Relaxed structures: Fm-3m ScN(100) on P42/mnm MgSb2O6(001)

2 cells of ScN(100) on 1 of MgSb2O6(001), with [010] along [100]; the film is strained by +3.3% and +3.3% in the plane and −1.2% along its normal. The learned potential PET-MAD placed the film on the substrate, for up to three pairs of terminations. DFT then relaxed up to 6 Å on each side of the interface, with the rest of the substrate held and the rest of the film rigid, and the same atoms of each slab alone.

The interface (4 Mg, 20 N, 24 O, 8 Sb and 20 Sc atoms), relaxed in r2SCAN+rVV10:
76
Lattice="4.6503 0 0 0 4.6503 0 0 0 53.76" pbc="T T F"
O 1.28 1.277 7.235
O 3.373 3.37 7.232
Sb 0 0 7.671
Mg 2.325 2.324 8.846
O 3.736 0.913 9.147
O 0.914 3.735 9.147
O 1.405 1.403 10.644
O 3.245 3.246 10.643
Sb 0.001 4.649 10.683
O 3.729 0.924 12.148
Sb 2.326 2.325 12.142
O 0.923 3.727 12.149
Mg 0 0 13.711
O 1.437 1.437 13.711
O 3.213 3.213 13.711
O 3.729 0.921 15.297
Sb 2.325 2.325 15.262
O 0.921 3.729 15.297
Sb 0 0 16.788
O 1.404 1.404 16.753
O 3.246 3.246 16.753
O 3.762 0.888 18.338
Mg 2.325 2.325 18.338
O 0.888 3.762 18.338
O 1.401 1.401 19.901
O 3.25 3.25 19.915
Sb 4.649 4.649 19.899
O 3.748 0.942 21.391
Sb 2.315 2.315 21.372
O 0.942 3.748 21.391
O 1.467 1.468 22.942
O 3.273 3.273 22.883
Mg 0.042 0.043 23.117
Sb 2.454 2.455 24.414
O 3.449 0.831 24.651
O 0.83 3.45 24.65
N 2.938 2.939 26.485
Sc 2.902 0.558 26.659
Sc 0.556 2.904 26.659
N 0.769 0.77 26.81
Sc 0.609 0.611 28.86
N 2.98 0.596 28.871
Sc 2.937 2.939 28.901
N 0.594 2.982 28.87
N 2.941 2.943 31.048
N 0.644 0.646 31.108
Sc 2.936 0.623 31.077
Sc 0.621 2.938 31.077
Sc 0.624 0.626 33.282
N 2.949 0.626 33.282
N 0.624 2.951 33.282
Sc 2.949 2.951 33.282
N 0.624 0.626 35.507
Sc 2.949 0.626 35.507
Sc 0.624 2.951 35.507
N 2.949 2.951 35.507
Sc 0.624 0.626 37.732
N 2.949 0.626 37.732
N 0.624 2.951 37.732
Sc 2.949 2.951 37.732
N 0.624 0.626 39.957
Sc 2.949 0.626 39.957
Sc 0.624 2.951 39.957
N 2.949 2.951 39.957
Sc 0.624 0.626 42.182
N 2.949 0.626 42.182
N 0.624 2.951 42.182
Sc 2.949 2.951 42.182
N 0.622 0.625 44.394
Sc 2.952 0.626 44.379
Sc 0.627 2.951 44.379
N 2.947 2.95 44.394
Sc 0.625 0.624 46.509
N 2.948 0.625 46.541
N 0.623 2.95 46.541
Sc 2.95 2.949 46.509

The strained slab of Fm-3m ScN(100) alone (20 N and 20 Sc atoms), relaxed in r2SCAN+rVV10:
40
Lattice="4.6503 0 0 0 4.6503 0 0 0 33.6" pbc="T T F"
N 0.637 0.644 6.888
Sc 2.963 0.642 6.899
Sc 0.638 2.967 6.899
N 2.962 2.969 6.888
Sc 0.638 0.642 9.032
N 2.963 0.643 9.027
N 0.637 2.969 9.027
Sc 2.963 2.968 9.032
N 0.637 0.644 11.248
Sc 2.963 0.642 11.244
Sc 0.637 2.968 11.244
N 2.963 2.969 11.248
Sc 0.637 0.643 13.445
N 2.963 0.643 13.445
N 0.637 2.969 13.445
Sc 2.963 2.969 13.445
N 0.637 0.643 15.67
Sc 2.963 0.643 15.67
Sc 0.637 2.969 15.67
N 2.963 2.969 15.67
Sc 0.637 0.643 17.895
N 2.963 0.643 17.895
N 0.637 2.969 17.895
Sc 2.963 2.969 17.895
N 0.637 0.643 20.12
Sc 2.963 0.643 20.12
Sc 0.637 2.969 20.12
N 2.963 2.969 20.12
Sc 0.637 0.643 22.345
N 2.963 0.643 22.345
N 0.637 2.969 22.345
Sc 2.963 2.969 22.345
Sc 2.966 0.644 24.542
Sc 0.641 2.969 24.542
N 0.636 0.643 24.556
N 2.961 2.968 24.556
Sc 0.638 0.641 26.672
N 2.962 0.642 26.703
N 0.637 2.967 26.703
Sc 2.964 2.967 26.672
